Relaxed surfaces of Na9Ir8O24 (R-3)

Miller indices refer to the conventional cell with roughly a = 5.3 Å, c = 62.0 Å. A slab's termination, or an adsorbate's site, needn't be the most stable one. Unless it was free, the lattice is the bulk crystal's, which may come from another functional.

A (0001) slab (24 Ir, 27 Na and 72 O atoms), relaxed in RPBE with the first 60 atoms held:
123
Lattice="0 9.412 0 -8.151 4.706 0 0 0 35.4471" pbc="T T F"
Na 0 0 6.455
Na -2.717 4.706 6.455
Na -5.434 9.412 6.455
O -1.093 1.872 7.197
O -3.792 2.824 7.197
O -5.984 4.716 7.197
O -0.55 4.716 7.197
O -3.81 6.578 7.197
O -6.509 7.53 7.197
O -1.075 7.53 7.197
O -3.267 9.422 7.197
O -6.527 11.284 7.197
Ir -2.717 1.569 8.293
Ir -5.434 3.137 8.258
Ir 0 3.137 8.258
Ir -5.434 6.275 8.293
Ir 0 6.275 8.293
Ir -2.717 7.843 8.258
O -1.639 2.877 9.353
O -4.84 4.687 9.353
O -7.106 6.554 9.353
O -1.672 6.554 9.353
O -4.356 7.583 9.353
O -7.557 9.393 9.353
O -2.123 9.393 9.353
O -4.389 11.26 9.353
O -7.073 12.289 9.353
Na 0 0 10.484
Na -2.717 4.706 10.484
Na -5.434 9.412 10.484
Na -5.434 3.137 11.462
Na 0 3.137 11.462
Na -2.717 7.843 11.462
O -1.048 1.264 12.565
O -3.288 3.166 12.565
O -6.532 4.982 12.565
O -1.098 4.982 12.565
O -3.765 5.97 12.565
O -6.005 7.872 12.565
O -0.571 7.872 12.565
O -3.815 9.688 12.565
O -6.482 10.676 12.565
Ir -2.717 1.569 13.608
Ir -5.434 6.275 13.608
Ir 0 6.275 13.608
Ir 0 0 13.681
Ir -2.717 4.706 13.681
Ir -5.434 9.412 13.681
O -2.148 3.108 14.728
O -4.386 5.012 14.728
O -7.052 5.998 14.728
O -1.617 5.998 14.728
O -4.865 7.814 14.728
O -7.103 9.718 14.728
O -1.669 9.718 14.728
O -4.335 10.704 14.728
O -7.582 12.52 14.728
Na -5.434 3.137 15.786
Na 0 3.137 15.786
Na -2.717 7.843 15.786
Na -2.718 1.573 16.786
Na -5.435 6.279 16.786
Na -0.001 6.279 16.785
O -0.59 1.587 17.924
O -3.792 3.411 17.924
O -6.488 4.433 17.925
O -1.054 4.433 17.924
O -3.307 6.293 17.923
O -6.509 8.118 17.923
O -1.075 8.117 17.923
O -3.771 9.138 17.924
O -6.024 11 17.924
Ir -0.001 0.007 18.983
Ir -5.434 3.144 18.993
Ir 0 3.145 18.993
Ir -2.718 4.713 18.983
Ir -2.717 7.851 18.992
Ir -5.435 9.419 18.982
O -1.658 3.44 20.122
O -4.35 4.433 20.122
O -7.578 6.267 20.122
O -2.144 6.267 20.122
O -4.375 8.146 20.122
O -7.067 9.139 20.122
O -1.633 9.139 20.122
O -4.861 10.973 20.123
O -7.092 12.852 20.123
Na -2.718 1.577 21.002
Na -5.434 6.283 21.005
Na -0.001 6.282 21.005
Na -5.435 3.147 21.786
Na -0.001 3.145 21.786
Na -2.719 7.851 21.786
Na 0 0.007 22.407
Na -2.718 4.713 22.41
Na -5.436 9.422 22.41
O -1.062 1.838 23.438
O -3.774 2.882 23.438
O -6.039 4.719 23.441
O -0.604 4.719 23.437
O -3.78 6.544 23.439
O -6.488 7.587 23.439
O -1.056 7.587 23.439
O -3.323 9.423 23.439
O -6.498 11.253 23.436
Ir -2.719 1.578 24.549
Ir -0.002 6.284 24.549
Ir -5.436 3.147 24.578
Ir -0.001 3.146 24.576
Ir -5.435 6.284 24.551
Ir -2.719 7.852 24.578
O -1.643 2.84 25.633
O -4.882 4.721 25.634
O -7.065 6.588 25.634
O -1.631 6.584 25.633
O -4.358 7.543 25.636
O -7.596 9.428 25.63
O -2.167 9.429 25.634
O -4.35 11.291 25.632
O -7.079 12.254 25.632
Na -0.008 0.021 26.387
Na -2.719 4.715 26.386
Na -5.435 9.421 26.383
